Relaxed structures from a DFT study of Th at the coincidence interface of Ir(111) with two sheets of graphene

They can include metastable forms and reference structures, such as a clean host or a free molecule. Learned potentials proposed many of the starting structures, and made any amorphous part.

A periodic cell (Ir107Th), relaxed in r2SCAN+rVV10:
108
Lattice="11.4992 0 0 0 11.4992 0 0 0 11.4992" pbc="T T T"
Ir 3.84 0.001 0.002
Th 7.666 0 0
Ir 1.916 1.916 0
Ir 5.684 1.98 0.001
Ir 9.646 1.981 0
Ir 7.666 3.826 0.001
Ir 0.036 3.869 0
Ir 3.797 3.869 -0.001
Ir 1.916 5.749 0
Ir 5.75 5.749 0
Ir 9.581 5.75 0
Ir 0.035 7.63 0.001
Ir 3.796 7.63 0
Ir 7.665 7.673 -0.001
Ir 5.685 9.518 0.001
Ir 9.647 9.519 -0.001
Ir 1.917 9.583 0
Ir 1.916 0 1.916
Ir 0.011 1.922 1.924
Ir 3.821 1.924 1.924
Ir 1.916 3.833 1.924
Ir 5.742 3.844 1.923
Ir 9.589 3.844 1.924
Ir 0 5.749 1.924
Ir 3.832 5.749 1.924
Ir 7.665 5.75 1.916
Ir 1.915 7.665 1.924
Ir 5.743 7.654 1.923
Ir 9.589 7.655 1.924
Ir 0.011 9.577 1.924
Ir 3.821 9.575 1.924
Ir 5.684 0 1.981
Ir 7.666 1.981 1.98
Ir 7.665 9.517 1.981
Ir 9.648 11.498 1.981
Ir 7.665 -0.001 3.826
Ir 1.915 1.924 3.835
Ir 5.742 1.924 3.844
Ir 9.589 1.922 3.844
Ir 0 3.835 3.834
Ir 3.831 3.834 3.834
Ir 1.915 5.749 3.838
Ir 5.741 5.75 3.834
Ir 9.59 5.749 3.834
Ir 0.001 7.665 3.835
Ir 3.832 7.665 3.834
Ir 1.916 9.574 3.835
Ir 5.743 9.575 3.845
Ir 9.589 9.577 3.845
Ir 0.035 0 3.87
Ir 3.797 0 3.869
Ir 7.665 3.868 3.87
Ir 7.666 7.63 3.87
Ir 1.916 0 5.75
Ir 5.75 -0.001 5.749
Ir 0.001 1.924 5.75
Ir 3.831 1.924 5.75
Ir 7.666 1.916 5.75
Ir 9.591 3.833 5.749
Ir 0.003 5.749 5.749
Ir 7.666 5.749 5.75
Ir 1.916 7.663 5.75
Ir 9.59 7.665 5.75
Ir 0.001 9.575 5.75
Ir 3.831 9.575 5.75
Ir 7.666 9.583 5.75
Ir 9.581 0 5.75
Ir 1.916 3.836 5.75
Ir 5.742 3.834 5.75
Ir 3.829 5.75 5.75
Ir 5.74 7.665 5.75
Ir 0.035 0 7.63
Ir 3.797 -0.001 7.63
Ir 7.666 3.869 7.63
Ir 7.666 7.631 7.63
Ir 7.666 0 7.674
Ir 1.916 1.925 7.665
Ir 5.743 1.922 7.654
Ir 9.588 1.924 7.655
Ir 0.001 3.834 7.666
Ir 3.831 3.834 7.665
Ir 1.917 5.75 7.662
Ir 9.591 5.749 7.666
Ir 5.741 5.75 7.665
Ir 0.001 7.665 7.665
Ir 3.832 7.664 7.666
Ir 1.917 9.575 7.665
Ir 5.742 9.577 7.655
Ir 9.589 9.575 7.655
Ir 5.683 0.001 9.518
Ir 9.647 -0.001 9.519
Ir 7.666 1.981 9.519
Ir 7.666 9.518 9.52
Ir 1.916 -0.001 9.583
Ir 0.011 1.924 9.576
Ir 3.821 1.922 9.575
Ir 1.917 3.834 9.575
Ir 5.742 3.844 9.575
Ir 9.588 3.844 9.576
Ir 0 5.75 9.575
Ir 3.832 5.75 9.576
Ir 7.666 5.749 9.583
Ir 1.916 7.666 9.575
Ir 5.743 7.655 9.576
Ir 9.589 7.655 9.576
Ir 0.011 9.575 9.576
Ir 3.821 9.577 9.575
Ir 11.492 11.498 11.498

A periodic cell (Ir108Th), relaxed in r2SCAN+rVV10:
109
Lattice="11.4992 0 0 0 11.4992 0 0 0 11.4992" pbc="T T T"
Th 0.006 0.059 0.009
Ir 3.857 0.114 0.007
Ir 7.654 0.118 0.01
Ir 5.756 1.948 0.01
Ir 1.98 2.036 0.009
Ir 9.531 2.036 0.012
Ir 0.007 3.815 0.009
Ir 3.934 3.834 0.013
Ir 7.581 3.841 0.009
Ir 2.268 5.72 0.005
Ir 9.26 5.726 0.006
Ir 5.756 5.774 0.01
Ir 0.021 6.449 0.028
Ir 3.927 7.684 0.01
Ir 7.587 7.683 0.01
Ir 11.495 8.655 -0.001
Ir 5.757 9.649 0.01
Ir 2.222 9.66 0.011
Ir 9.278 9.662 0.011
Ir 5.755 0.054 1.935
Ir 3.859 1.967 1.945
Ir 7.652 1.968 1.946
Ir 1.931 3.902 1.938
Ir 9.579 3.902 1.938
Ir 1.904 7.696 1.907
Ir 5.755 7.72 1.948
Ir 9.607 7.702 1.909
Ir 1.98 0.038 1.986
Ir 9.531 0.038 1.983
Ir 0.005 2.035 1.983
Ir 5.756 3.87 1.951
Ir 3.878 5.79 1.967
Ir 7.636 5.792 1.965
Ir 3.88 9.634 1.957
Ir 7.629 9.633 1.96
Ir 0.007 9.658 2.224
Ir 0 5.723 2.273
Ir 5.756 5.802 3.849
Ir 5.755 9.621 3.845
Ir 3.88 0.048 3.884
Ir 0.004 0.113 3.862
Ir 7.631 0.05 3.885
Ir 1.941 1.966 3.865
Ir 5.755 1.972 3.853
Ir 9.57 1.969 3.863
Ir 0.008 3.835 3.938
Ir 3.85 3.881 3.855
Ir 7.66 3.88 3.853
Ir 1.963 5.789 3.882
Ir 9.544 5.792 3.884
Ir 0.005 7.685 3.931
Ir 3.849 7.717 3.853
Ir 7.66 7.717 3.854
Ir 1.953 9.633 3.884
Ir 9.559 9.632 3.885
Ir 5.755 0.034 5.759
Ir 1.932 0.053 5.759
Ir 9.58 0.057 5.758
Ir 0.006 1.949 5.76
Ir 3.851 1.972 5.759
Ir 7.66 1.972 5.76
Ir 1.948 3.87 5.761
Ir 5.756 3.898 5.759
Ir 9.563 3.872 5.761
Ir 0.006 5.774 5.76
Ir 3.843 5.804 5.76
Ir 7.667 5.803 5.761
Ir 1.941 7.72 5.76
Ir 5.755 7.709 5.759
Ir 9.568 7.721 5.761
Ir 0.007 9.648 5.761
Ir 3.841 9.622 5.758
Ir 7.669 9.621 5.759
Ir 7.631 0.05 7.633
Ir 3.881 0.05 7.636
Ir 0.006 3.841 7.585
Ir 1.961 5.792 7.64
Ir 9.549 5.793 7.639
Ir 0.005 7.682 7.591
Ir 1.957 9.634 7.633
Ir 9.557 9.637 7.633
Ir 0.006 0.119 7.657
Ir 1.942 1.968 7.654
Ir 5.756 1.972 7.666
Ir 9.571 1.969 7.655
Ir 3.85 3.881 7.665
Ir 7.661 3.882 7.665
Ir 5.757 5.802 7.67
Ir 3.85 7.717 7.665
Ir 7.662 7.717 7.665
Ir 5.755 9.622 7.674
Ir 0.002 5.726 9.266
Ir 0.007 9.663 9.283
Ir 1.98 0.038 9.534
Ir 9.53 0.04 9.535
Ir 0.008 2.037 9.535
Ir 3.88 5.793 9.549
Ir 5.756 0.056 9.584
Ir 3.859 1.969 9.573
Ir 7.652 1.969 9.575
Ir 1.934 3.901 9.58
Ir 5.756 3.871 9.568
Ir 9.578 3.9 9.582
Ir 7.635 5.793 9.553
Ir 1.904 7.702 9.612
Ir 5.755 7.721 9.571
Ir 9.607 7.705 9.61
Ir 3.881 9.633 9.563
Ir 7.629 9.636 9.56

A periodic cell (C64Ir77Th), relaxed in r2SCAN+rVV10 with the first 45 atoms held:
142
Lattice="9.4881 2.3477 0 -6.7772 7.0431 0 0 0 21.2201" pbc="T T T"
C 3.05 2.923 15.639
C 5.421 3.511 15.639
C 4.066 3.901 15.63
C 3.727 5.27 15.639
C 1.017 0.967 15.684
C 3.389 1.554 15.655
C 5.76 2.142 15.655
C 0.678 2.336 15.676
C -0.678 2.728 15.681
C 8.132 2.728 15.684
C 1.695 3.314 15.655
C -1.017 4.097 15.677
C 7.792 4.097 15.676
C -2.373 4.488 15.678
C 6.437 4.489 15.655
C 1.356 4.683 15.658
C 0 5.075 15.678
C 2.372 5.661 15.655
C -2.712 5.858 15.677
C 6.098 5.858 15.658
C -4.067 6.249 15.681
C 4.743 6.248 15.655
C -0.339 6.445 15.677
C -1.695 6.837 15.678
C 2.033 7.031 15.676
C 0.677 7.423 15.681
C -4.405 7.619 15.676
C 4.404 7.618 15.676
C 3.049 8.009 15.684
C -2.033 8.207 15.658
C 0.338 8.793 15.676
C 2.71 9.379 15.696
Ir -1.356 2.334 19.129
Ir 1.353 2.339 19.13
Ir 4.063 2.337 19.133
Ir 6.775 2.333 19.13
Ir -2.71 4.682 19.129
Ir 0 4.686 19.129
Ir 2.712 4.686 19.133
Ir 5.422 4.681 19.133
Ir -4.069 7.033 19.129
Ir -1.358 7.031 19.129
Ir 1.357 7.033 19.129
Ir 4.069 7.032 19.13
Ir 2.71 9.379 19.128
Ir 0.002 1.554 0.077
Ir 2.711 1.558 0.085
Ir 5.422 1.554 0.084
Ir -1.354 3.903 0.075
Ir 1.358 3.906 0.076
Ir 4.07 3.904 0.086
Ir 6.781 3.9 0.077
Ir -5.421 6.252 0.076
Ir -2.713 6.251 0.075
Ir 0.002 6.253 0.075
Ir 2.713 6.253 0.076
Ir 5.422 6.252 0.076
Ir 1.357 8.599 0.076
Ir 1.356 0.773 2.277
Ir -2.707 3.123 2.271
Ir 0.003 3.122 2.271
Ir 2.714 3.129 2.281
Ir 5.432 3.118 2.281
Ir 8.14 3.12 2.276
Ir -4.066 5.468 2.275
Ir -1.351 5.468 2.271
Ir 1.359 5.473 2.275
Ir 4.071 5.473 2.277
Ir -2.714 7.813 2.28
Ir 0.007 7.814 2.277
Ir 2.715 7.817 2.284
Ir -1.35 2.337 4.5
Ir 1.356 2.331 4.496
Ir 4.072 2.339 4.492
Ir 6.779 2.343 4.487
Ir -2.707 4.687 4.499
Ir 0.007 4.687 4.5
Ir 2.714 4.681 4.488
Ir 5.422 4.695 4.495
Ir -4.054 7.035 4.487
Ir -1.339 7.034 4.494
Ir 1.366 7.037 4.51
Ir 4.067 7.038 4.511
Ir 2.716 9.376 4.511
Ir 0.005 1.525 6.704
Ir 2.726 1.556 6.675
Ir 5.428 1.563 6.677
Ir -1.348 3.905 6.694
Ir 1.373 3.896 6.679
Ir 4.069 3.899 6.677
Ir 6.772 3.9 6.676
Ir -2.7 6.266 6.676
Ir 0.037 6.267 6.704
Ir 5.402 6.27 6.703
Ir -5.43 6.243 6.752
Ir 2.719 6.271 6.751
Ir 1.379 8.591 6.752
Ir 1.384 0.857 8.859
Ir -2.71 3.135 8.873
Ir 0.002 3.11 8.873
Ir 5.448 3.099 8.864
Ir 2.735 3.151 8.865
Ir 8.135 3.201 8.863
Ir -3.986 5.437 8.862
Ir 1.302 5.428 8.864
Ir 4.135 5.414 8.863
Ir -1.331 5.474 8.874
Ir -2.733 7.814 8.864
Ir -0.07 7.795 8.863
Th 2.727 7.828 9.802
C -0.532 1.237 12.412
C 1.842 1.82 12.382
C 0.487 2.211 12.391
C 4.214 2.405 12.354
C 2.859 2.797 12.359
C -2.224 2.993 12.372
C 6.585 2.994 12.388
C 5.231 3.383 12.359
C 0.147 3.579 12.375
C -1.208 3.97 12.372
C 7.601 3.971 12.393
C 2.519 4.165 12.38
C 1.164 4.555 12.389
C -3.913 4.752 12.393
C 4.893 4.753 12.373
C 3.538 5.138 12.391
C -1.547 5.34 12.372
C -2.901 5.732 12.383
C 5.909 5.73 12.38
C 0.821 5.922 12.411
C -0.532 6.318 12.396
C -5.61 6.518 12.441
C 3.199 6.509 12.445
C -3.24 7.101 12.379
C -4.593 7.496 12.396
C 4.219 7.491 12.439
C -0.871 7.687 12.39
C -2.225 8.08 12.364
C 0.141 8.668 12.41
C 1.838 6.901 12.461
C 1.497 8.276 12.461
C 2.518 9.258 12.455

A periodic cell (C64Ir77Th), relaxed in r2SCAN+rVV10 with the first 45 atoms held:
142
Lattice="9.4881 2.3477 0 -6.7772 7.0431 0 0 0 21.2201" pbc="T T T"
C 3.05 2.923 15.639
C 5.421 3.511 15.639
C 4.066 3.901 15.63
C 3.727 5.27 15.639
C 1.017 0.967 15.684
C 3.389 1.554 15.655
C 5.76 2.142 15.655
C 0.678 2.336 15.676
C -0.678 2.728 15.681
C 8.132 2.728 15.684
C 1.695 3.314 15.655
C -1.017 4.097 15.677
C 7.792 4.097 15.676
C -2.373 4.488 15.678
C 6.437 4.489 15.655
C 1.356 4.683 15.658
C 0 5.075 15.678
C 2.372 5.661 15.655
C -2.712 5.858 15.677
C 6.098 5.858 15.658
C -4.067 6.249 15.681
C 4.743 6.248 15.655
C -0.339 6.445 15.677
C -1.695 6.837 15.678
C 2.033 7.031 15.676
C 0.677 7.423 15.681
C -4.405 7.619 15.676
C 4.404 7.618 15.676
C 3.049 8.009 15.684
C -2.033 8.207 15.658
C 0.338 8.793 15.676
C 2.71 9.379 15.696
Ir -1.356 2.334 19.129
Ir 1.353 2.339 19.13
Ir 4.063 2.337 19.133
Ir 6.775 2.333 19.13
Ir -2.71 4.682 19.129
Ir 0 4.686 19.129
Ir 2.712 4.686 19.133
Ir 5.422 4.681 19.133
Ir -4.069 7.033 19.129
Ir -1.358 7.031 19.129
Ir 1.357 7.033 19.129
Ir 4.069 7.032 19.13
Ir 2.71 9.379 19.128
Ir -0.006 1.552 0.076
Ir 2.703 1.552 0.076
Ir 5.416 1.551 0.075
Ir -1.361 3.899 0.074
Ir 1.348 3.9 0.075
Ir 4.057 3.9 0.077
Ir 6.773 3.9 0.076
Ir -5.426 6.248 0.084
Ir -2.717 6.245 0.075
Ir -0.006 6.247 0.075
Ir 5.414 6.246 0.084
Ir 2.704 6.251 0.085
Ir 1.351 8.598 0.076
Ir 1.346 0.771 2.277
Ir -2.718 3.113 2.276
Ir -0.01 3.115 2.283
Ir 2.698 3.114 2.274
Ir 5.413 3.114 2.271
Ir 8.123 3.119 2.275
Ir -4.07 5.459 2.28
Ir -1.363 5.461 2.274
Ir 1.342 5.462 2.276
Ir 4.05 5.459 2.28
Ir -2.721 7.811 2.271
Ir -0.011 7.81 2.271
Ir 2.701 7.818 2.28
Ir -1.363 2.333 4.509
Ir 1.337 2.333 4.51
Ir 4.051 2.33 4.498
Ir 6.765 2.33 4.498
Ir -2.729 4.682 4.486
Ir -0.014 4.672 4.509
Ir 2.703 4.678 4.486
Ir 5.418 4.677 4.493
Ir -4.085 7.034 4.495
Ir -1.369 7.023 4.498
Ir 1.337 7.016 4.495
Ir 4.052 7.025 4.492
Ir 2.695 9.367 4.487
Ir 5.404 1.545 6.692
Ir -0.017 1.563 6.749
Ir 2.667 1.564 6.703
Ir -1.358 3.883 6.749
Ir 4.051 3.905 6.676
Ir 6.789 3.909 6.699
Ir -5.444 6.235 6.677
Ir -2.739 6.236 6.677
Ir -0.02 6.208 6.704
Ir 2.7 6.238 6.678
Ir 5.401 6.247 6.674
Ir 1.349 8.577 6.674
Ir 1.321 3.883 6.75
Ir 1.396 0.705 8.861
Ir -2.815 3.084 8.858
Ir 2.756 3.078 8.863
Ir 5.414 3.112 8.87
Ir 8.045 3.062 8.854
Ir -4.072 5.43 8.861
Ir -1.382 5.532 8.864
Ir 1.35 5.535 8.861
Ir 4.01 5.453 8.865
Ir -2.741 7.817 8.872
Ir -0.032 7.79 8.872
Ir 2.702 7.831 8.861
Th -0.044 3.09 9.799
C 0.164 0.131 12.42
C 2.535 0.721 12.41
C 4.906 1.31 12.373
C -1.535 1.894 12.424
C 7.279 1.897 12.388
C 2.202 2.09 12.437
C 4.568 2.679 12.373
C 3.215 3.072 12.406
C -1.875 3.266 12.416
C 6.937 3.263 12.386
C -3.231 3.659 12.372
C 5.584 3.658 12.366
C 2.877 4.441 12.403
C 1.524 4.838 12.43
C -3.567 5.028 12.373
C 5.245 5.027 12.361
C -4.921 5.418 12.375
C 3.89 5.419 12.363
C -1.195 5.62 12.402
C -2.55 6.007 12.383
C 1.179 6.205 12.405
C -0.176 6.596 12.403
C -5.259 6.787 12.407
C 3.551 6.789 12.37
C 2.196 7.181 12.386
C -2.888 7.375 12.38
C -0.516 7.962 12.377
C 1.856 8.549 12.397
C -0.176 1.501 12.454
C 0.846 2.481 12.49
C 0.505 3.859 12.491
C -0.857 4.25 12.452

A periodic cell (C64Ir77Th), relaxed in r2SCAN+rVV10 with the first 45 atoms held:
142
Lattice="9.4881 2.3477 0 -6.7772 7.0431 0 0 0 21.2201" pbc="T T T"
C 3.05 2.923 15.639
C 5.421 3.511 15.639
C 4.066 3.901 15.63
C 3.727 5.27 15.639
C 1.017 0.967 15.684
C 3.389 1.554 15.655
C 5.76 2.142 15.655
C 0.678 2.336 15.676
C -0.678 2.728 15.681
C 8.132 2.728 15.684
C 1.695 3.314 15.655
C -1.017 4.097 15.677
C 7.792 4.097 15.676
C -2.373 4.488 15.678
C 6.437 4.489 15.655
C 1.356 4.683 15.658
C 0 5.075 15.678
C 2.372 5.661 15.655
C -2.712 5.858 15.677
C 6.098 5.858 15.658
C -4.067 6.249 15.681
C 4.743 6.248 15.655
C -0.339 6.445 15.677
C -1.695 6.837 15.678
C 2.033 7.031 15.676
C 0.677 7.423 15.681
C -4.405 7.619 15.676
C 4.404 7.618 15.676
C 3.049 8.009 15.684
C -2.033 8.207 15.658
C 0.338 8.793 15.676
C 2.71 9.379 15.696
Ir -1.356 2.334 19.129
Ir 1.353 2.339 19.13
Ir 4.063 2.337 19.133
Ir 6.775 2.333 19.13
Ir -2.71 4.682 19.129
Ir 0 4.686 19.129
Ir 2.712 4.686 19.133
Ir 5.422 4.681 19.133
Ir -4.069 7.033 19.129
Ir -1.358 7.031 19.129
Ir 1.357 7.033 19.129
Ir 4.069 7.032 19.13
Ir 2.71 9.379 19.128
Ir 0.001 1.553 0.084
Ir 2.71 1.551 0.076
Ir 5.422 1.552 0.076
Ir -1.355 3.902 0.074
Ir 1.353 3.902 0.075
Ir 4.066 3.902 0.076
Ir 6.779 3.904 0.076
Ir -5.424 6.248 0.084
Ir -2.712 6.249 0.073
Ir -0.001 6.25 0.074
Ir 2.708 6.251 0.076
Ir 5.422 6.251 0.075
Ir 1.355 8.6 0.084
Ir 1.362 0.767 2.279
Ir -2.71 3.122 2.273
Ir 0.001 3.123 2.275
Ir 2.711 3.12 2.269
Ir 5.421 3.118 2.269
Ir 8.133 3.126 2.279
Ir -4.063 5.464 2.275
Ir -1.355 5.466 2.281
Ir 1.352 5.465 2.273
Ir 4.067 5.466 2.269
Ir -2.708 7.812 2.273
Ir -0.003 7.813 2.275
Ir 2.704 7.81 2.279
Ir -1.357 2.329 4.485
Ir 1.351 2.343 4.493
Ir 4.067 2.333 4.495
Ir 6.773 2.326 4.493
Ir -2.705 4.685 4.507
Ir -0.004 4.686 4.507
Ir 2.71 4.683 4.495
Ir 5.424 4.683 4.495
Ir -4.07 7.034 4.484
Ir -1.355 7.024 4.507
Ir 1.363 7.031 4.484
Ir 4.077 7.03 4.492
Ir 2.712 9.378 4.491
Ir -0.003 1.546 6.674
Ir 2.701 1.548 6.673
Ir 5.42 1.52 6.699
Ir -1.353 3.917 6.745
Ir 1.331 3.917 6.698
Ir 4.068 3.899 6.689
Ir 6.788 3.89 6.674
Ir -2.694 6.237 6.746
Ir -0.015 6.238 6.746
Ir -5.422 6.253 6.674
Ir 2.716 6.259 6.672
Ir 5.453 6.261 6.698
Ir 1.363 8.593 6.673
Ir 1.375 0.74 8.858
Ir -2.77 3.074 8.855
Ir 0.065 3.061 8.857
Ir 2.705 3.13 8.87
Ir 5.414 3.104 8.87
Ir 8.151 3.147 8.858
Ir -4.144 5.437 8.856
Ir 1.425 5.433 8.855
Ir 4.083 5.465 8.87
Ir 2.678 7.808 8.858
Ir -2.715 7.885 8.858
Ir 0.018 7.895 8.854
Th -1.352 5.463 9.79
C -0.047 0.059 12.406
C 2.322 0.647 12.406
C 4.696 1.237 12.429
C -0.387 1.427 12.412
C -1.742 1.817 12.412
C 7.07 1.821 12.414
C 1.985 2.016 12.391
C 0.631 2.404 12.409
C 4.357 2.603 12.382
C 3.002 2.994 12.374
C -2.084 3.184 12.44
C 6.73 3.189 12.396
C -3.44 3.578 12.428
C 5.375 3.58 12.377
C 0.296 3.773 12.442
C 2.665 4.363 12.38
C 1.312 4.753 12.428
C -3.78 4.948 12.44
C 5.035 4.949 12.381
C -5.133 5.342 12.408
C 3.68 5.342 12.374
C 0.974 6.124 12.441
C -5.47 6.712 12.408
C 3.341 6.711 12.392
C 1.988 7.104 12.41
C -3.1 7.303 12.438
C -0.725 7.89 12.444
C 1.648 8.472 12.412
C -1.063 4.162 12.494
C -2.764 5.931 12.489
C -0.382 6.52 12.492
C -1.404 5.538 12.552

A periodic cell (C64Ir77Th), relaxed in r2SCAN+rVV10 with the first 45 atoms held:
142
Lattice="9.4881 2.3477 0 -6.7772 7.0431 0 0 0 21.2201" pbc="T T T"
C 3.05 2.923 15.639
C 5.421 3.511 15.639
C 4.066 3.901 15.63
C 3.727 5.27 15.639
C 1.017 0.967 15.684
C 3.389 1.554 15.655
C 5.76 2.142 15.655
C 0.678 2.336 15.676
C -0.678 2.728 15.681
C 8.132 2.728 15.684
C 1.695 3.314 15.655
C -1.017 4.097 15.677
C 7.792 4.097 15.676
C -2.373 4.488 15.678
C 6.437 4.489 15.655
C 1.356 4.683 15.658
C 0 5.075 15.678
C 2.372 5.661 15.655
C -2.712 5.858 15.677
C 6.098 5.858 15.658
C -4.067 6.249 15.681
C 4.743 6.248 15.655
C -0.339 6.445 15.677
C -1.695 6.837 15.678
C 2.033 7.031 15.676
C 0.677 7.423 15.681
C -4.405 7.619 15.676
C 4.404 7.618 15.676
C 3.049 8.009 15.684
C -2.033 8.207 15.658
C 0.338 8.793 15.676
C 2.71 9.379 15.696
Ir -1.356 2.334 19.129
Ir 1.353 2.339 19.13
Ir 4.063 2.337 19.133
Ir 6.775 2.333 19.13
Ir -2.71 4.682 19.129
Ir 0 4.686 19.129
Ir 2.712 4.686 19.133
Ir 5.422 4.681 19.133
Ir -4.069 7.033 19.129
Ir -1.358 7.031 19.129
Ir 1.357 7.033 19.129
Ir 4.069 7.032 19.13
Ir 2.71 9.379 19.128
Ir 0.003 1.555 0.084
Ir 2.714 1.557 0.076
Ir 5.426 1.557 0.075
Ir -1.348 3.904 0.083
Ir 1.361 3.903 0.076
Ir 4.071 3.904 0.077
Ir 6.782 3.906 0.084
Ir -5.417 6.254 0.076
Ir -2.707 6.253 0.074
Ir 0.004 6.253 0.075
Ir 2.716 6.254 0.076
Ir 5.428 6.256 0.076
Ir 1.358 8.601 0.076
Ir 1.368 0.774 2.276
Ir -2.702 3.132 2.279
Ir 0.016 3.121 2.279
Ir 2.723 3.123 2.274
Ir 5.428 3.124 2.276
Ir 8.135 3.12 2.28
Ir -4.057 5.476 2.274
Ir -1.345 5.476 2.275
Ir 1.364 5.473 2.27
Ir 4.075 5.472 2.271
Ir -2.702 7.82 2.282
Ir 0.006 7.819 2.274
Ir 2.721 7.819 2.272
Ir -1.341 2.344 4.491
Ir 1.365 2.347 4.485
Ir 4.079 2.337 4.508
Ir 6.797 2.344 4.485
Ir -2.7 4.685 4.486
Ir 0.008 4.699 4.493
Ir 2.724 4.69 4.497
Ir 5.43 4.683 4.494
Ir -6.753 7.038 4.494
Ir -4.048 7.041 4.509
Ir -1.347 7.042 4.508
Ir 1.367 7.04 4.498
Ir 4.081 7.04 4.498
Ir 0.017 1.569 6.677
Ir 2.745 1.553 6.75
Ir 5.425 1.553 6.748
Ir -1.342 3.906 6.676
Ir 1.36 3.905 6.673
Ir 4.081 3.879 6.699
Ir 6.803 3.909 6.672
Ir 5.449 6.25 6.677
Ir -5.373 6.272 6.703
Ir -2.691 6.276 6.749
Ir -0.01 6.274 6.7
Ir 2.728 6.258 6.691
Ir 1.376 8.619 6.675
Ir 1.301 0.758 8.862
Ir 0.039 3.105 8.863
Ir 8.123 3.126 8.86
Ir -2.672 3.159 8.862
Ir 2.725 3.209 8.859
Ir 5.462 3.215 8.852
Ir -4.103 5.436 8.863
Ir -1.274 5.422 8.863
Ir 1.371 5.491 8.87
Ir 4.081 5.466 8.869
Ir 0.095 7.79 8.857
Ir 2.751 7.828 8.872
Th -2.669 7.848 9.795
C 0.819 0.833 12.414
C -0.534 1.225 12.378
C 1.833 1.814 12.434
C 5.569 2.011 12.419
C 4.211 2.404 12.445
C -0.872 2.594 12.367
C 7.938 2.594 12.373
C -2.227 2.985 12.366
C 6.585 2.989 12.382
C 1.499 3.183 12.402
C 0.145 3.572 12.372
C 3.871 3.773 12.41
C 2.516 4.16 12.398
C -2.567 4.352 12.393
C 6.243 4.355 12.378
C -3.922 4.742 12.404
C 4.889 4.747 12.387
C -0.192 4.941 12.376
C -1.548 5.327 12.395
C 2.179 5.529 12.375
C 0.824 5.919 12.374
C -4.267 6.11 12.436
C 4.549 6.115 12.384
C -5.62 6.506 12.416
C 3.195 6.507 12.376
C -1.886 6.698 12.449
C 0.488 7.289 12.377
C -0.868 7.681 12.415
C 2.855 7.876 12.378
C 1.5 8.268 12.373
C 3.189 1.423 12.484
C -3.248 7.089 12.489

A periodic cell (C64Ir77Th), relaxed in r2SCAN+rVV10 with the first 45 atoms held:
142
Lattice="9.4881 2.3477 0 -6.7772 7.0431 0 0 0 21.2201" pbc="T T T"
C 3.05 2.923 15.639
C 5.421 3.511 15.639
C 4.066 3.901 15.63
C 3.727 5.27 15.639
C 1.017 0.967 15.684
C 3.389 1.554 15.655
C 5.76 2.142 15.655
C 0.678 2.336 15.676
C -0.678 2.728 15.681
C 8.132 2.728 15.684
C 1.695 3.314 15.655
C -1.017 4.097 15.677
C 7.792 4.097 15.676
C -2.373 4.488 15.678
C 6.437 4.489 15.655
C 1.356 4.683 15.658
C 0 5.075 15.678
C 2.372 5.661 15.655
C -2.712 5.858 15.677
C 6.098 5.858 15.658
C -4.067 6.249 15.681
C 4.743 6.248 15.655
C -0.339 6.445 15.677
C -1.695 6.837 15.678
C 2.033 7.031 15.676
C 0.677 7.423 15.681
C -4.405 7.619 15.676
C 4.404 7.618 15.676
C 3.049 8.009 15.684
C -2.033 8.207 15.658
C 0.338 8.793 15.676
C 2.71 9.379 15.696
Ir -1.356 2.334 19.129
Ir 1.353 2.339 19.13
Ir 4.063 2.337 19.133
Ir 6.775 2.333 19.13
Ir -2.71 4.682 19.129
Ir 0 4.686 19.129
Ir 2.712 4.686 19.133
Ir 5.422 4.681 19.133
Ir -4.069 7.033 19.129
Ir -1.358 7.031 19.129
Ir 1.357 7.033 19.129
Ir 4.069 7.032 19.13
Ir 2.71 9.379 19.128
Ir 0.003 1.553 0.077
Ir 2.713 1.553 0.076
Ir 5.423 1.552 0.076
Ir -1.354 3.898 0.083
Ir 1.358 3.9 0.076
Ir 4.069 3.9 0.077
Ir 6.778 3.899 0.077
Ir -2.707 6.247 0.083
Ir 0.004 6.245 0.076
Ir 2.714 6.248 0.077
Ir 5.424 6.25 0.084
Ir -5.418 6.251 0.077
Ir 1.359 8.595 0.076
Ir 1.362 0.771 2.276
Ir -2.711 3.111 2.28
Ir 0.009 3.112 2.276
Ir 2.717 3.115 2.284
Ir 5.425 3.114 2.275
Ir 8.14 3.114 2.272
Ir -4.06 5.471 2.28
Ir -1.343 5.459 2.28
Ir 1.365 5.461 2.275
Ir 4.069 5.462 2.277
Ir -2.704 7.814 2.276
Ir 0.007 7.811 2.271
Ir 2.716 7.811 2.272
Ir -1.335 2.33 4.495
Ir 1.37 2.333 4.51
Ir 4.07 2.333 4.51
Ir 6.785 2.33 4.5
Ir -2.701 4.678 4.492
Ir 0.005 4.682 4.487
Ir 2.72 4.672 4.51
Ir 5.438 4.679 4.487
Ir -4.06 7.02 4.488
Ir -1.351 7.034 4.495
Ir 1.365 7.024 4.499
Ir 4.07 7.017 4.496
Ir 2.722 9.374 4.5
Ir 0.042 1.561 6.704
Ir 5.407 1.563 6.702
Ir -1.345 3.9 6.678
Ir 6.792 3.907 6.675
Ir -5.399 6.232 6.679
Ir -2.703 6.235 6.677
Ir 0 6.236 6.677
Ir 2.72 6.209 6.704
Ir 5.441 6.239 6.676
Ir 1.367 8.589 6.694
Ir 2.724 1.563 6.751
Ir 1.383 3.884 6.752
Ir 4.063 3.884 6.751
Ir 1.306 0.719 8.863
Ir -2.727 3.105 8.863
Ir -0.064 3.086 8.864
Ir 5.509 3.076 8.859
Ir 8.162 3.111 8.873
Ir -1.324 5.431 8.865
Ir -4.037 5.485 8.864
Ir 1.363 5.533 8.865
Ir 4.1 5.539 8.859
Ir -2.636 7.747 8.862
Ir 0.006 7.817 8.872
Ir 2.717 7.791 8.874
Th 2.74 3.109 9.8
C 0.903 1.048 12.408
C -0.45 1.444 12.398
C 3.282 1.636 12.433
C 5.657 2.226 12.39
C 4.301 2.617 12.428
C -0.789 2.812 12.396
C 8.024 2.813 12.376
C -2.142 3.205 12.372
C 6.669 3.206 12.383
C 0.224 3.794 12.416
C 3.962 3.991 12.443
C -2.481 4.574 12.365
C 6.33 4.575 12.384
C -3.836 4.966 12.369
C 4.978 4.97 12.402
C -0.11 5.163 12.396
C -1.464 5.553 12.366
C 2.262 5.755 12.419
C 0.907 6.141 12.399
C -4.175 6.334 12.383
C 4.635 6.337 12.392
C -5.53 6.725 12.39
C 3.281 6.728 12.399
C -1.802 6.922 12.375
C -3.156 7.309 12.388
C 0.569 7.51 12.376
C -0.785 7.9 12.378
C 2.941 8.096 12.38
C 1.586 8.487 12.375
C 1.922 2.027 12.451
C 1.58 3.402 12.469
C 2.601 4.385 12.461
